Relaxed point defects in MoSe2 (R3m)

Each is one defect in a periodic cell, named by the atoms that it adds and removes. Nearby atoms may have rearranged, and its site needn't be the most stable one. Unless it was free, the lattice is the bulk crystal's, which may come from another functional.

Ti in place of one Mo atom (Mo15Se32Ti, charge +2, atomic moments summing to 1.7 μB), relaxed in r2SCAN+rVV10:
48
Lattice="6.6165 -3.82 -6.5331 0 7.64 -6.5331 6.6165 3.82 6.5331" pbc="T T T"
Se 6.62 -1.864 -8.167
Se 6.619 3.819 -8.191
Se 1.687 6.673 -8.182
Se 11.553 6.673 -8.182
Mo 4.959 -0.886 -6.526
Mo 8.282 -0.887 -6.526
Mo 3.306 1.913 -6.531
Mo 6.62 1.909 -6.53
Mo 1.7 4.736 -6.544
Mo 11.54 4.735 -6.546
Mo 4.958 4.78 -6.544
Mo 8.282 4.78 -6.544
Mo 3.381 7.612 -6.54
Mo 9.859 7.611 -6.542
Se 6.62 -1.877 -4.902
Se 4.959 0.993 -4.857
Se 8.281 0.993 -4.857
Se 3.326 3.817 -4.864
Se 6.62 3.833 -4.887
Se 9.914 3.817 -4.865
Se 1.684 6.676 -4.906
Se 4.991 6.678 -4.864
Se 8.25 6.677 -4.864
Se 11.555 6.675 -4.907
Se 4.992 -0.961 -1.683
Se 8.247 -0.962 -1.683
Se 6.62 1.918 -1.654
Se 1.663 4.806 -1.666
Se 4.967 4.769 -1.654
Se 8.272 4.769 -1.654
Se 11.576 4.806 -1.666
Se 3.296 7.622 -1.681
Se 6.62 7.638 -1.659
Se 9.943 7.621 -1.68
Se 3.298 1.912 -1.645
Se 9.941 1.912 -1.646
Mo 6.621 0.009 -0.004
Mo 4.955 2.856 0.007
Mo 8.286 2.856 0.007
Mo 3.319 5.734 0.002
Mo 6.62 5.733 0
Se 6.62 7.654 1.644
Se 3.3 1.906 1.651
Se 6.621 1.913 1.661
Se 9.941 1.905 1.65
Se 4.97 4.776 1.663
Se 8.27 4.776 1.663
Ti 6.621 3.812 6.517

Ti in place of one Mo atom (Mo15Se32Ti, charge +1, atomic moments summing to 2.6 μB), relaxed in r2SCAN+rVV10:
48
Lattice="6.6165 -3.82 -6.5331 0 7.64 -6.5331 6.6165 3.82 6.5331" pbc="T T T"
Se 6.62 -1.871 -8.177
Se 6.619 3.821 -8.193
Mo 4.952 -0.893 -6.532
Mo 8.288 -0.892 -6.532
Mo 3.307 1.914 -6.535
Mo 6.62 1.91 -6.535
Mo 1.704 4.739 -6.539
Mo 11.536 4.738 -6.54
Mo 4.965 4.781 -6.539
Mo 8.276 4.781 -6.539
Mo 3.369 7.616 -6.537
Mo 9.872 7.616 -6.539
Se 6.62 -1.878 -4.895
Se 4.96 0.985 -4.862
Se 8.28 0.985 -4.862
Se 3.328 3.812 -4.863
Se 6.62 3.824 -4.882
Se 9.912 3.812 -4.863
Se 1.68 6.674 -4.895
Se 4.987 6.678 -4.861
Se 8.254 6.678 -4.862
Se 11.56 6.673 -4.895
Se 4.986 -0.96 -1.679
Se 8.252 -0.96 -1.679
Se 6.619 1.912 -1.661
Se 1.662 4.802 -1.671
Se 4.969 4.772 -1.66
Se 8.271 4.772 -1.66
Se 11.577 4.802 -1.671
Se 3.293 7.628 -1.678
Se 6.62 7.644 -1.652
Se 9.945 7.628 -1.678
Se 1.681 -0.964 -1.65
Se 11.56 -0.963 -1.65
Se 3.305 1.913 -1.647
Se 9.934 1.913 -1.648
Ti 0.004 0.003 -0.009
Mo 6.62 0.002 -0.002
Mo 4.968 2.864 0.001
Mo 8.273 2.864 0.001
Mo 3.317 5.734 -0.002
Mo 6.62 5.732 -0.002
Se 3.306 1.91 1.648
Se 9.934 1.909 1.648
Se 6.619 7.651 1.643
Se 6.62 1.91 1.663
Se 4.97 4.775 1.662
Se 8.27 4.774 1.662

Ti in place of one Mo atom (Mo31Se64Ti, atomic moments summing to 1.7 μB), relaxed in r2SCAN+rVV10:
96
Lattice="-13.2329 0 0 -6.6165 -11.46 0 -6.6165 -3.82 13.0662" pbc="T T T"
Mo -13.232 -11.452 -0.001
Mo -14.886 -8.599 -0.001
Mo -11.582 -8.599 -0.001
Mo -8.278 -8.524 -0.001
Mo -4.955 -8.519 -0.001
Mo -13.234 -5.721 0
Mo -9.919 -5.726 0
Mo -6.615 -5.722 -0.001
Mo -3.316 -5.725 -0.001
Mo -14.879 -2.882 -0.001
Mo -8.265 -2.862 -0.001
Mo -4.968 -2.861 -0.001
Mo -3.344 -0.037 -0.001
Se -16.553 -9.553 1.642
Se -9.913 -9.554 1.641
Se -6.615 -9.526 1.636
Se -13.233 -9.548 1.663
Se -14.889 -6.685 1.655
Se -11.579 -6.686 1.656
Se -8.272 -6.656 1.674
Se -4.961 -6.654 1.676
Se -13.232 -3.821 1.666
Se -9.925 -3.818 1.657
Se -6.616 -3.817 1.66
Se -3.306 -3.817 1.656
Se -11.561 -0.958 1.652
Se -8.252 -0.962 1.666
Se -4.979 -0.961 1.667
Se -1.668 -0.957 1.655
Se -19.849 -11.46 4.874
Se -16.541 -11.461 4.875
Se -13.232 -11.46 4.876
Se -9.924 -11.461 4.875
Se -18.196 -8.594 4.874
Se -14.888 -8.595 4.874
Se -11.577 -8.595 4.875
Se -8.27 -8.594 4.875
Se -16.541 -5.729 4.876
Se -13.233 -5.729 4.875
Se -9.925 -5.729 4.877
Se -6.616 -5.729 4.878
Se -14.887 -2.863 4.876
Se -11.578 -2.864 4.876
Se -8.271 -2.865 4.877
Se -4.962 -2.865 4.877
Mo -18.195 -10.504 6.531
Mo -14.887 -10.504 6.532
Mo -11.579 -10.504 6.532
Mo -8.271 -10.505 6.532
Mo -16.542 -7.639 6.532
Mo -13.233 -7.64 6.531
Mo -9.925 -7.639 6.533
Mo -6.617 -7.639 6.533
Mo -14.887 -4.774 6.532
Mo -11.579 -4.774 6.533
Mo -8.271 -4.775 6.535
Mo -4.963 -4.774 6.534
Mo -13.233 -1.909 6.534
Mo -9.925 -1.91 6.534
Mo -6.617 -1.909 6.534
Mo -3.309 -1.91 6.534
Se -19.849 -11.459 8.191
Se -16.54 -11.46 8.192
Se -13.233 -11.46 8.191
Se -9.925 -11.46 8.192
Se -18.194 -8.595 8.191
Se -14.887 -8.595 8.19
Se -11.579 -8.595 8.191
Se -8.271 -8.595 8.192
Se -16.54 -5.73 8.192
Se -13.233 -5.731 8.19
Se -9.925 -5.73 8.193
Se -6.616 -5.73 8.195
Se -14.887 -2.865 8.193
Se -11.578 -2.865 8.193
Se -8.269 -2.865 8.194
Se -4.963 -2.865 8.194
Se -23.168 -13.372 11.425
Se -19.849 -13.367 11.404
Se -16.53 -13.372 11.426
Se -13.231 -13.345 11.43
Se -21.504 -10.505 11.413
Se -18.195 -10.507 11.413
Se -14.888 -10.476 11.394
Se -11.577 -10.474 11.391
Se -19.848 -7.643 11.4
Se -16.541 -7.639 11.41
Se -13.232 -7.637 11.406
Se -9.923 -7.637 11.411
Se -18.177 -4.779 11.411
Se -14.868 -4.782 11.4
Se -11.595 -4.781 11.399
Se -8.286 -4.777 11.409
Mo -18.202 -6.705 13.065
Mo -16.504 -3.854 13.064
Ti -19.85 -3.843 13.062

Ti in place of one Mo atom (Mo31Se64Ti, charge -2), relaxed in r2SCAN+rVV10:
96
Lattice="-13.2329 0 0 -6.6165 -11.46 0 -6.6165 -3.82 13.0662" pbc="T T T"
Ti -6.618 -11.459 0.002
Mo -14.888 -8.593 0.002
Mo -11.579 -8.594 0.002
Mo -8.28 -8.566 0.003
Mo -4.955 -8.567 0.003
Mo -13.234 -5.728 0.002
Mo -9.911 -5.719 0.001
Mo -6.617 -5.723 0.001
Mo -3.323 -5.72 0.001
Mo -11.561 -2.884 0.003
Mo -8.267 -2.866 0.001
Mo -4.968 -2.866 0.001
Mo -1.674 -2.884 0.003
Mo -9.899 -0.005 0.003
Mo -6.618 -0.014 0.001
Mo -3.336 -0.005 0.002
Se -16.547 -9.552 1.652
Se -13.233 -9.553 1.654
Se -9.92 -9.553 1.652
Se -6.617 -9.54 1.657
Se -14.891 -6.681 1.654
Se -11.575 -6.681 1.654
Se -8.269 -6.677 1.664
Se -4.965 -6.677 1.664
Se -13.234 -3.812 1.653
Se -9.918 -3.82 1.665
Se -6.617 -3.819 1.659
Se -3.315 -3.82 1.663
Se -11.572 -0.958 1.657
Se -8.267 -0.959 1.664
Se -4.968 -0.958 1.664
Se -1.66 -0.957 1.656
Se -19.849 -11.46 4.868
Se -16.541 -11.46 4.87
Se -13.232 -11.46 4.872
Se -9.924 -11.46 4.87
Se -18.195 -8.595 4.87
Se -14.887 -8.595 4.87
Se -11.578 -8.595 4.87
Se -8.27 -8.595 4.87
Se -16.541 -5.73 4.872
Se -13.233 -5.73 4.87
Se -9.924 -5.73 4.872
Se -6.616 -5.729 4.873
Se -14.887 -2.865 4.87
Se -11.578 -2.865 4.87
Se -8.27 -2.865 4.874
Se -4.962 -2.865 4.874
Mo -18.195 -10.505 6.53
Mo -14.887 -10.504 6.53
Mo -11.579 -10.504 6.531
Mo -8.271 -10.505 6.53
Mo -16.541 -7.639 6.531
Mo -13.233 -7.64 6.53
Mo -9.925 -7.64 6.531
Mo -6.617 -7.639 6.531
Mo -14.887 -4.775 6.531
Mo -11.579 -4.774 6.531
Mo -8.271 -4.775 6.533
Mo -4.962 -4.775 6.533
Mo -13.233 -1.91 6.53
Mo -9.925 -1.91 6.531
Mo -6.617 -1.909 6.533
Mo -3.309 -1.91 6.531
Se -19.849 -11.46 8.191
Se -16.541 -11.46 8.193
Se -13.233 -11.459 8.193
Se -9.925 -11.46 8.192
Se -18.195 -8.595 8.192
Se -14.886 -8.595 8.191
Se -11.579 -8.594 8.191
Se -8.271 -8.595 8.192
Se -16.541 -5.73 8.194
Se -13.233 -5.731 8.191
Se -9.925 -5.73 8.193
Se -6.617 -5.729 8.196
Se -14.887 -2.865 8.192
Se -11.578 -2.865 8.193
Se -8.27 -2.865 8.196
Se -4.963 -2.865 8.196
Se -23.163 -13.372 11.421
Se -19.849 -13.373 11.418
Se -16.535 -13.373 11.42
Se -13.233 -13.361 11.416
Se -21.507 -10.502 11.417
Se -18.192 -10.502 11.418
Se -14.885 -10.498 11.406
Se -11.581 -10.498 11.407
Se -19.85 -7.632 11.42
Se -16.535 -7.639 11.406
Se -13.233 -7.639 11.41
Se -9.93 -7.64 11.407
Se -18.19 -4.778 11.416
Se -14.884 -4.778 11.407
Se -11.582 -4.778 11.407
Se -8.275 -4.777 11.417

Ti in place of one Mo atom (Mo31Se64Ti, charge -1, atomic moments summing to 0.9 μB), relaxed in r2SCAN+rVV10:
96
Lattice="-13.2329 0 0 -6.6165 -11.46 0 -6.6165 -3.82 13.0662" pbc="T T T"
Mo -14.897 -8.597 0
Mo -11.574 -8.595 0.001
Mo -8.278 -8.559 0
Mo -4.961 -8.557 0
Mo -13.234 -5.722 0.001
Mo -9.918 -5.723 0
Mo -6.619 -5.72 0
Mo -3.317 -5.723 0
Mo -11.559 -2.886 0
Mo -8.267 -2.866 0
Mo -4.971 -2.866 0
Mo -1.677 -2.887 0
Mo -9.894 -0.012 -0.001
Mo -6.619 -0.005 -0.001
Mo -3.342 -0.009 0
Se -6.618 -9.529 1.643
Se -11.566 -0.964 1.644
Se -1.669 -0.962 1.646
Se -16.551 -9.554 1.651
Se -9.919 -9.553 1.652
Se -13.235 -9.55 1.653
Se -14.89 -6.683 1.653
Se -11.579 -6.683 1.653
Se -8.273 -6.67 1.662
Se -4.963 -6.668 1.661
Se -13.234 -3.812 1.653
Se -9.918 -3.824 1.661
Se -6.619 -3.818 1.66
Se -3.318 -3.823 1.659
Se -8.26 -0.96 1.661
Se -4.973 -0.959 1.659
Se -19.849 -11.46 4.87
Se -16.541 -11.461 4.872
Se -13.233 -11.46 4.874
Se -9.924 -11.461 4.872
Se -18.196 -8.594 4.872
Se -14.888 -8.595 4.872
Se -11.578 -8.595 4.872
Se -8.27 -8.594 4.872
Se -16.541 -5.729 4.874
Se -13.233 -5.729 4.872
Se -9.924 -5.73 4.874
Se -6.616 -5.729 4.876
Se -14.887 -2.864 4.872
Se -11.578 -2.864 4.873
Se -8.271 -2.865 4.876
Se -4.962 -2.865 4.876
Mo -18.196 -10.505 6.53
Mo -14.888 -10.505 6.531
Mo -11.579 -10.504 6.531
Mo -8.271 -10.505 6.53
Mo -16.542 -7.639 6.531
Mo -13.233 -7.64 6.529
Mo -9.925 -7.64 6.532
Mo -6.617 -7.639 6.532
Mo -14.888 -4.774 6.531
Mo -11.579 -4.774 6.532
Mo -8.271 -4.775 6.535
Mo -4.963 -4.775 6.534
Mo -13.233 -1.91 6.531
Mo -9.925 -1.91 6.533
Mo -6.617 -1.909 6.534
Mo -3.309 -1.91 6.532
Se -19.849 -11.46 8.191
Se -16.541 -11.46 8.192
Se -13.233 -11.459 8.193
Se -9.925 -11.46 8.192
Se -18.195 -8.595 8.192
Se -14.887 -8.595 8.19
Se -11.579 -8.595 8.19
Se -8.271 -8.595 8.192
Se -16.541 -5.73 8.193
Se -13.233 -5.731 8.191
Se -9.925 -5.73 8.194
Se -6.616 -5.73 8.196
Se -14.887 -2.865 8.193
Se -11.579 -2.865 8.193
Se -8.27 -2.865 8.196
Se -4.963 -2.865 8.196
Se -23.167 -13.373 11.418
Se -19.851 -13.369 11.416
Se -16.535 -13.373 11.417
Se -13.235 -13.348 11.425
Se -21.506 -10.504 11.416
Se -18.196 -10.504 11.416
Se -14.888 -10.491 11.406
Se -11.58 -10.489 11.408
Se -19.851 -7.633 11.415
Se -16.534 -7.644 11.406
Se -13.234 -7.638 11.408
Se -9.934 -7.643 11.409
Se -18.182 -4.784 11.422
Se -14.877 -4.78 11.407
Se -11.589 -4.779 11.408
Se -8.286 -4.783 11.421
Ti -6.622 -3.827 13.064
